Relaxed structures: amorphous Sn5Se83S12

A learned potential made each cell by melting and quenching, and DFT then relaxed it at 0 K.

A cell of the glass, with its volume free (12 S, 83 Se and 5 Sn atoms), relaxed in r2SCAN+rVV10:
100
Lattice="14.5648 0 0 0 14.5648 0 0 0 14.5648" pbc="T T T"
Se 11.208 13.087 0.043
Sn 10.413 0.94 0.412
Se 9.788 5.44 0.719
Se 4.933 3.346 0.976
S 13.748 10.125 1.016
Se 5.456 14.4 1.067
Se 13.299 7.997 1.467
S 2.521 11.368 1.476
Sn 2.972 13.75 1.484
Se 2.533 3.615 1.711
Se 11.815 4.736 1.82
Se 7.707 11.324 1.784
Se 0.802 7.005 1.928
Se 9.648 10.057 2.15
Se 4.63 6.718 2.324
Sn 11.255 12.063 2.379
Se 9.253 1.864 2.459
S 13.516 11.182 2.762
Se 7.077 4.399 3.151
Se 1.469 14.556 3.407
Sn 11.552 2.769 3.543
Se 12.67 0.389 3.646
Se 4.585 8.724 3.604
S 4.983 5.049 3.705
Se 14.183 3.518 3.842
Se 6.752 9.254 4.061
S 10.93 13.693 4.157
Se 7.382 14.232 4.161
Se 0.933 6.859 4.299
Se 2.813 1.507 4.551
Se 13.661 5.567 4.889
Se 1.526 10.097 4.953
Se 6.239 1.532 5.14
Se 8.242 4.676 5.087
Se 11.77 8.527 5.075
Se 3.331 11.541 5.102
Se 10.539 10.515 5.387
Se 6.715 12.476 5.573
Se 11.123 3.483 6.077
Se 8.073 2.456 6.214
S 6.995 8.48 6.303
Se 13.412 12.318 6.442
Se 3.605 0.351 6.536
Se 10.644 7.098 6.555
Se 5.396 7.173 6.627
Se 1.375 3.644 6.896
Se 0.335 10.506 6.918
S 11.526 11.448 7.132
S 3.174 4.945 7.231
Se 4.425 10.737 7.175
Se 12.351 1.9 7.311
Se 1.789 13.706 7.299
Se 4.922 3.721 7.648
Se 3.628 8.707 7.646
S 7.402 13.266 7.599
Se 14.353 4.851 8.12
Se 10.744 0.444 8.211
Se 8.395 5.186 8.416
S 8.343 11.803 8.629
Se 10.914 8.083 8.68
Se 0.674 0.621 8.906
Se 5.047 0.001 9.388
Se 10.257 4.381 9.549
Se 6.821 10.411 9.491
Se 7.977 7.198 9.619
Se 5.165 3.49 9.984
Se 12.294 6.776 10.033
Se 13.368 10.289 10.038
Se 13.903 13.712 9.965
Se 14.239 3.725 10.194
Se 4.011 12.657 10.24
Se 5.785 6.883 10.298
Se 14.267 8.18 10.317
Se 3.742 1.698 10.475
Sn 10.463 1.154 10.703
Se 1.48 4.828 11.329
Se 5.772 11.524 11.295
Se 9.251 3.296 11.417
Se 8.894 13.939 11.709
Se 9.781 9.399 12.043
S 12.792 11.268 11.959
Se 12.647 1.138 12.105
Se 0.167 12.367 12.244
Se 6.209 6.084 12.513
S 3.273 8.062 12.822
Se 7.682 9.497 13.139
Se 3.931 6.023 13.195
Se 10.676 6.019 13.22
Se 4.956 0.262 13.402
Se 8.331 0.907 13.415
Se 4.929 2.768 13.382
Se 0.587 5.196 13.448
Se 11.282 8.312 13.459
Se 2.182 14.383 13.659
Se 12.142 2.549 13.98
Se 3.469 11.174 14.02
Se 7.657 11.67 14.026
Se 14.416 13.646 14.164
Se 4.586 9.159 14.279
Se 1.185 3.13 14.521

A cell of the glass, with its volume free (12 S, 83 Se and 5 Sn atoms), relaxed in r2SCAN+rVV10:
100
Lattice="14.5981 0 0 0 14.5981 0 0 0 14.5981" pbc="T T T"
Se 12.427 5.025 0.038
Se 0.278 9.795 0.489
Se 1.052 1.8 0.666
Se 0.071 5.357 0.768
S 3.397 12.639 1.032
Se 4.221 0.062 1.061
S 7.395 6.514 1.211
Se 3.561 6.86 1.386
S 12.574 12.181 1.441
S 8.299 0.421 1.612
Se 13.666 1.408 1.783
S 14.463 11.439 1.817
Se 5.796 3.035 1.923
Se 8.811 9.418 1.969
Se 2.713 1.372 2.344
Se 10.032 3.812 2.577
Se 11.724 6.979 2.585
Se 10.163 0.174 2.764
Sn 7.586 4.645 2.787
S 3.141 8.351 2.89
S 13.406 8.316 2.97
Se 9.098 11.459 3.023
Se 13.555 3.431 3.089
Se 9.72 7.839 3.499
Se 5.026 9.406 3.464
Se 5.705 12.945 3.763
Se 5.438 2.16 4.138
Se 10.057 2.086 4.162
Se 0.969 3.369 4.219
Se 6.821 0.368 4.557
Se 7.326 11.559 4.629
Se 12.264 11.373 4.67
Se 14.453 7.765 4.85
Se 13.355 13.507 4.861
Se 1.951 10.984 5.115
Se 6.78 5.069 5.216
Se 12.202 5.137 5.667
Se 7.301 7.324 5.717
Se 5.342 8.603 5.653
Sn 14.204 10.151 5.782
Se 14.233 2.016 5.957
S 2.625 14.554 6.04
Se 3.516 5.946 6.436
Se 10.824 8.78 6.364
Se 9.875 12.666 6.495
Se 10.528 6.371 6.641
Se 2.844 12.465 6.681
S 2.933 3.872 6.877
Sn 12.101 13.782 7.084
Se 4.964 2.899 7.294
Se 13.912 4.877 7.339
Se 1.288 1.1 7.39
Se 11.925 1.606 7.531
Se 8.409 13.747 7.959
S 13.91 6.936 8.187
Se 3.009 7.204 8.359
Se 13.662 10.331 8.45
Se 11.359 9.589 8.474
Se 4.837 1.058 8.696
Se 9.41 3.124 8.724
Se 5.867 10.12 8.927
Se 13.521 12.718 9.028
Se 8.184 10.22 9.166
Se 2.216 10.589 9.232
Se 8.058 4.928 9.356
Se 5.052 6.29 9.373
Se 9.505 6.713 9.751
Se 8.655 12.393 9.875
Se 1.468 4.446 9.983
Se 13.452 1.081 10.082
Se 2.233 12.583 10.431
Sn 14.215 6.163 10.517
Se 6.033 1.646 10.658
S 2.052 8.992 10.806
Se 11.228 0.466 10.876
Se 9.876 2.326 10.978
Se 12.083 4.759 11.035
Se 4.59 12.699 11.067
S 5.601 7.298 11.19
Se 5.177 10.468 11.156
Se 14.55 8.623 11.42
Se 0.414 0.77 11.905
Sn 1.284 3.219 12.228
Se 9.313 7.312 12.173
Se 4.66 1.091 12.473
Se 3.873 6.535 12.504
Se 11.201 8.428 12.521
Se 11.569 11.971 12.64
Se 8.263 13.869 12.829
Se 12.72 3.464 12.901
Se 3.703 3.09 13.212
Se 9.263 5.009 13.192
Se 1.367 11.063 13.209
Se 1.034 5.649 13.276
Se 9.391 11.941 13.52
Se 7.101 5.315 13.988
Se 3.409 8.252 13.995
Se 8.97 1.062 14.213
Se 1.675 13.069 14.215
Se 12.614 13.4 14.198

A cell of the glass, with its volume free (12 S, 83 Se and 5 Sn atoms), relaxed in r2SCAN+rVV10:
100
Lattice="14.6378 0 0 0 14.6378 0 0 0 14.6378" pbc="T T T"
Se 10.896 14.054 0.095
Se 1.526 2.6 0.256
Se 8.805 2.563 0.283
Se 1.152 11.618 0.312
Se 13.077 4.738 0.411
Se 6.369 6.137 0.443
Se 4.844 2.552 0.452
Se 8.751 6.052 0.648
Se 13.808 2.473 0.663
Se 6.403 12.44 0.821
Se 4.183 12.984 1.08
Se 13.047 9.296 1.189
Se 2.558 8.971 1.399
Sn 10.48 9.307 1.429
Se 5.747 4.356 1.86
Se 9.627 11.696 1.993
Se 13.829 13.906 2.184
Se 0.234 6.208 2.812
Se 3.765 7.67 2.859
Se 1.836 4.474 3.061
Se 5.805 8.94 3.106
S 4.414 2.291 3.279
Se 11.915 3.126 3.252
Se 10.009 7.884 3.512
Se 11.819 14.192 3.507
Se 6.2 1.183 3.722
S 8.369 11.06 3.711
Se 0.916 13.971 3.704
S 0.719 2.733 3.812
Se 9.984 4.267 3.866
S 1.222 11.765 4.249
Se 7.175 5.907 4.417
Se 13.848 11.005 4.54
S 12.195 1.387 4.62
Se 14.426 6.944 4.951
Se 11.157 9.264 4.991
Se 6.525 8.119 5.126
Se 5.607 14.196 5.274
Se 1.768 8.235 5.473
Se 9.598 11.089 5.493
Se 10.872 5.451 5.721
Se 3.979 5.031 5.826
Se 0.737 2.871 6.024
Se 6.318 4.623 6.131
Se 5.874 11.238 6.515
Se 2.684 1.848 6.716
S 13.284 11.442 6.673
Se 4.134 9.706 6.876
Se 13.216 13.635 6.911
Se 2.155 14.134 7.036
Se 9.236 2.47 7.104
Se 5.825 0.919 7.306
Se 9.326 4.81 7.359
Se 0.942 8.624 7.635
S 3.462 5.285 7.932
Se 8.587 8.124 7.852
Se 11.222 1.731 8.003
Sn 2.094 11.012 8.009
Se 8.818 13.829 8.216
S 0.302 14.062 8.231
Sn 7.339 10.308 8.431
Se 12.643 6.813 8.575
Se 4.49 7.089 8.835
Se 6.563 14.211 8.998
S 11.849 8.78 9.226
Se 9.347 11.799 9.208
Se 0.836 3.666 9.803
Se 11.691 5.045 9.825
Se 13.601 9.895 9.98
Se 8.705 7.48 10.128
Se 2.346 1.908 10.2
Se 7.515 5.465 10.222
Se 10.541 1.93 10.287
Se 1.665 5.716 10.598
Se 5.987 9.776 10.58
Se 2.577 10.677 10.645
S 4.603 11.521 10.614
Se 5.304 6.049 10.767
Se 12.248 13.426 10.763
Se 12.564 1.132 11.117
Se 1.194 0.492 11.644
Se 13.027 4.475 11.673
Se 14.301 8.642 11.849
Se 6.627 2.344 11.872
Se 7.816 13.088 12.012
Sn 10.366 12.961 12.471
Se 10.629 10.402 12.704
Se 4.769 3.401 12.895
Se 8.32 3.609 12.862
Se 1.126 5.815 12.916
S 11.636 4.886 13.406
Sn 13.078 10.224 13.444
Se 14.244 12.503 13.369
S 3.104 6.225 13.808
Se 3.207 11.878 13.813
Se 2.013 0.573 13.859
Se 3.434 8.4 13.885
Se 7.065 14.165 13.935
Se 10.862 1.696 14.213
Se 9.274 8.044 14.162

A cell of the glass, with its volume free (12 S, 83 Se and 5 Sn atoms), relaxed in r2SCAN+rVV10:
100
Lattice="14.7821 0 0 0 14.7821 0 0 0 14.7821" pbc="T T T"
Se 0.798 7.281 0.179
S 11.425 12.795 0.291
Se 10.926 3.899 0.672
Sn 8.215 1.144 0.941
Se 4.656 10.371 0.984
Se 1.894 12.762 1.026
Se 14.44 13.714 0.965
Se 11.89 10.78 1.151
Se 3.414 1.214 1.307
Se 14.531 2.546 1.272
Se 8.496 8.394 1.273
Se 7.797 6.213 1.383
Sn 3.218 3.799 1.479
Se 8.346 13.446 1.731
Se 11.845 7.34 2.049
Sn 14.378 7.004 2.425
S 1.143 11.344 2.504
S 11.743 3.628 2.733
Se 5.803 6.509 2.7
Se 6.044 10.365 2.86
Se 8.127 2.573 3.093
Se 5.491 4.243 3.168
S 3.05 0.656 3.385
Se 0.048 4.768 3.588
Se 2.407 4.903 3.667
Se 9.784 1.112 4.015
Se 10.369 4.834 3.967
Se 14.605 8.924 4.117
Se 9.474 9.85 4.101
S 5.376 12.105 4.055
Se 5.133 0.886 4.179
S 11.567 6.689 4.163
S 11.878 12.166 4.37
Se 3.492 8.649 4.582
Se 1.204 12.285 4.553
S 11.556 10.227 4.858
Sn 3.393 11.138 5.147
S 8.458 0.005 5.374
Se 14.232 0.746 5.352
Se 7.965 6.718 5.519
Se 1.422 8.183 5.659
Se 8.223 9.076 5.89
Se 13.095 2.701 6.017
Se 4.894 2.148 6.101
Se 11.357 13.512 6.068
Se 0.14 4.009 6.648
Se 9.224 1.356 7.024
Se 13.494 14.006 6.954
Se 4.592 14.749 7.134
Se 3.472 5.185 7.412
Se 8.469 5.407 7.381
S 10.536 4.554 7.531
Se 13.413 6.994 7.533
Se 5.765 10.849 7.733
Se 3.49 11.447 7.72
Se 13.195 10.732 7.841
Se 5.839 8.678 8.335
Se 2.688 7.087 8.552
Se 12.325 8.726 8.707
Se 7.938 1.085 8.919
Se 0.45 3.554 8.997
Se 3.893 3.58 9.05
Sn 0.392 6.103 9.244
Se 0.151 11.509 9.253
Se 6.25 4.05 9.396
Se 4.976 14.739 9.445
Se 11.292 5.162 9.522
Se 8.414 13.639 9.665
Se 8.749 8.531 9.848
Se 10.718 13.558 9.983
Se 3.032 13.679 10.262
Se 14.606 0.178 10.519
Se 6.563 8.842 10.836
Se 0.06 8.884 10.847
Se 2.399 9.643 10.933
Se 13.925 12.772 10.991
Se 10.322 3.731 11.1
Se 6.708 11.218 11.115
Se 12.086 2.09 11.196
S 0.013 6.774 11.545
Se 6.82 4.074 11.64
Se 1.826 0.293 11.729
Se 4.41 6.607 11.696
Se 10.027 7.897 11.68
Se 11.05 0.136 11.897
Se 7.664 1.852 12.053
Se 4.904 12.089 12.424
Se 3.366 4.796 12.684
Se 3.452 8.556 12.665
Se 9.775 9.82 13.004
Se 6.412 1.028 13.833
Se 7.721 9.397 14.021
Se 12.895 9.657 14.115
Se 14.285 0.795 14.436
Se 4.88 4.544 14.463
Se 5.604 12.28 14.604
Se 0.412 9.604 14.692
S 9.427 12.823 14.668
Se 10.55 1.707 14.76
Se 1.009 4.047 14.77

A cell of the glass, with its volume free (12 S, 83 Se and 5 Sn atoms), relaxed in r2SCAN+rVV10:
100
Lattice="14.5518 0 0 0 14.5518 0 0 0 14.5518" pbc="T T T"
Se 11.961 2.891 0.101
Se 6.467 2.481 0.401
Se 12.715 5.987 0.378
Se 6.024 6.663 0.366
Se 8.801 8.481 0.548
Se 1.893 13.33 0.729
Se 12.407 8.279 0.871
Se 9.962 3.134 1.311
Se 3.953 9.516 1.382
Se 12.097 11.545 1.523
Se 13.376 0.516 1.723
Se 1.063 2.893 2.118
Se 9.84 5.307 2.246
Se 5.067 11.34 2.312
Se 3.14 3.94 2.401
S 7.189 10.644 2.555
Se 9.971 14.375 2.63
Se 6.877 2.587 2.739
Se 0.768 13.855 2.699
Se 3.376 7.713 3.094
Se 4.26 0.134 3.221
Se 13.866 4.096 3.157
Se 1.174 6.818 3.181
S 13.305 10.858 3.206
S 11.849 0.769 3.281
Se 6.63 0.398 3.478
S 11.015 5.152 4.147
Se 9.906 12.385 4.077
Se 6.477 7.511 4.236
Se 2.043 11.253 4.314
Se 7.674 11.832 4.397
Se 3.741 3.157 4.544
Se 13.139 12.532 4.718
Se 0.07 8.075 4.823
Se 13.64 2.858 5.151
Sn 3.34 13.266 5.181
Sn 3.303 9.305 5.374
Se 6.278 5.506 5.47
Se 9.283 2.274 5.747
Se 9.692 4.635 5.817
Se 3.963 5.139 5.773
Se 5.853 9.142 5.802
Se 1.498 0.198 6.197
Se 0.724 3.784 6.541
Se 10.195 10.373 6.494
S 12.323 9.596 6.62
Se 1.53 7.965 6.677
Se 9.094 8.311 6.716
Se 13.506 11.392 6.804
Se 5.048 12.636 6.989
Se 11.633 14.349 7.623
Se 9.735 1.219 7.783
Se 4.36 1.977 7.847
Se 14.163 5.375 7.838
Se 3.9 10.804 7.96
Se 2.489 0.6 8.278
Se 6.87 6.45 8.474
Se 6.189 0.89 8.835
Se 6.864 4.151 8.937
Se 1.871 11.648 8.915
Se 13.212 0.565 9.215
Sn 9.441 8.462 9.271
Se 11.574 7.064 9.528
Se 9.05 10.959 9.685
Se 13.715 4.302 9.873
Se 12.856 11.017 9.941
Se 2.633 8.634 9.985
S 3.476 6.644 10.235
Se 0.292 8.109 10.153
S 5.114 3.957 10.314
S 7.678 7.242 10.431
Se 1.411 3.88 10.523
Se 2.688 12.838 10.75
Sn 12.63 13.344 11.031
Se 5.633 1.003 11.133
Se 1.397 1.622 11.099
Se 6.666 13.394 11.509
Se 13.824 9.589 11.61
Se 5.669 9.318 11.682
Se 11.232 6.512 11.784
S 10.349 13.797 11.79
Se 9.971 4.526 11.865
Se 8.506 10.751 11.966
Se 11.382 2.748 12.324
Se 5.73 4.608 12.324
Sn 4.671 7.011 12.48
Se 2.488 11.341 12.559
Se 10.366 11.902 12.938
Se 4.679 10.791 13.219
Se 14.106 13.483 13.153
S 14.221 5.768 13.298
Se 1.257 2.003 13.499
Se 6.732 13.603 13.828
Se 2.551 7.781 13.865
Se 8.072 0.989 14.142
S 10.695 8.865 14.106
Se 1.662 5.624 14.204
Se 13.648 11.427 14.25
S 8.103 6.452 14.292
Se 2.963 0.762 14.47

A cell of the glass, with its volume free (12 S, 83 Se and 5 Sn atoms), relaxed in r2SCAN+rVV10:
100
Lattice="14.5122 0 0 0 14.5122 0 0 0 14.5122" pbc="T T T"
Se 7.183 13.203 0.11
Se 7.829 7.395 0.295
Se 6.413 10.473 0.339
S 2.143 2.251 0.51
Se 8.984 5.208 0.551
Se 0.868 5.459 0.642
Se 11.283 5.392 0.929
Se 3.808 7.653 0.952
Sn 8.923 9.901 1.167
Se 8.337 2.297 1.27
Se 6.196 3.384 1.319
Se 12.618 14.286 1.313
Se 12.108 2.061 1.43
Se 9.802 12.327 1.482
Se 11.791 9.103 1.813
Se 0.255 14.242 2.327
Se 3.448 11.368 2.487
Se 11.857 11.391 2.46
Se 5.613 10.524 2.593
S 14.424 4.955 2.657
Se 3.867 13.69 2.748
Se 4.711 6.571 2.838
Sn 7.219 7.194 2.816
S 5.156 2.23 2.861
Se 0.303 10.841 3.351
Se 11.104 2.301 3.52
Se 1.392 8.77 3.582
Se 8.375 9.295 3.676
Se 11.683 7.976 3.895
Se 8.494 5.289 3.951
Sn 14.071 6.993 3.969
S 7.906 0.469 4.306
Se 2.664 4.022 4.384
Sn 14.012 0.474 4.672
Se 4.957 3.442 4.693
Se 13.025 2.859 4.824
Se 6.899 13.193 5.004
Se 4.605 13.805 4.976
Se 0.231 11.76 5.583
Se 12.736 12.971 5.679
Se 1.713 0.648 5.938
Se 7.637 1.826 6.119
Se 7.822 6.075 6.07
Se 3.99 9.687 6.056
S 9.609 2.703 6.298
Se 1.717 2.981 6.254
Se 14.255 6.052 6.363
Se 9.705 10.964 6.7
Se 3.902 7.476 6.844
Se 10.81 0.892 6.899
Se 9.819 7.143 6.912
Se 5.834 10.659 7.122
Se 0.151 8.167 7.307
Se 12.504 8.957 7.789
Se 12.586 2.074 7.919
Se 9.113 9.005 8.044
Se 8.668 12.554 8.036
Se 4.465 1.09 8.166
Se 2.281 12.823 8.508
Se 6.752 3.395 9.013
Se 3.065 7.749 9.04
Sn 4.642 12.008 8.987
S 5.846 14.167 9.106
S 0.551 3.958 9.181
Se 8.449 5.027 9.219
Se 13.521 12.309 9.346
Se 0.941 11.009 9.356
Se 10.183 13.843 9.368
Se 1.229 1.983 9.971
Se 3.543 2.33 9.999
Se 12.489 9.287 10.104
Se 12.373 1.503 10.179
Se 4.807 6.529 10.272
Se 10.699 3.114 10.846
Se 14.116 4.934 10.91
Se 7.108 2.162 11.012
Se 4.741 10.749 11.221
Se 11.579 7.439 11.275
Se 1.341 8.054 11.447
Se 10.555 12.563 11.384
Se 8.597 5.135 11.634
Se 7.054 11.124 11.567
Se 12.885 12.828 11.597
Se 9.526 8.407 11.94
Se 1.477 5.757 12.082
S 6.819 3.99 12.207
Se 3.423 0.062 12.346
Se 5.502 7.416 12.267
S 7.188 13.145 12.342
Se 11.206 2.783 13.103
Se 2.166 9.262 13.26
Se 10.088 10.183 13.335
S 12.136 4.813 13.504
Se 3.82 2.041 13.62
Se 0.889 12.65 13.637
S 4.237 6.26 13.791
Se 8.378 0.892 13.98
Se 3.243 13.006 14.077
S 0.612 3.427 14.319
Se 0.496 10.498 14.418
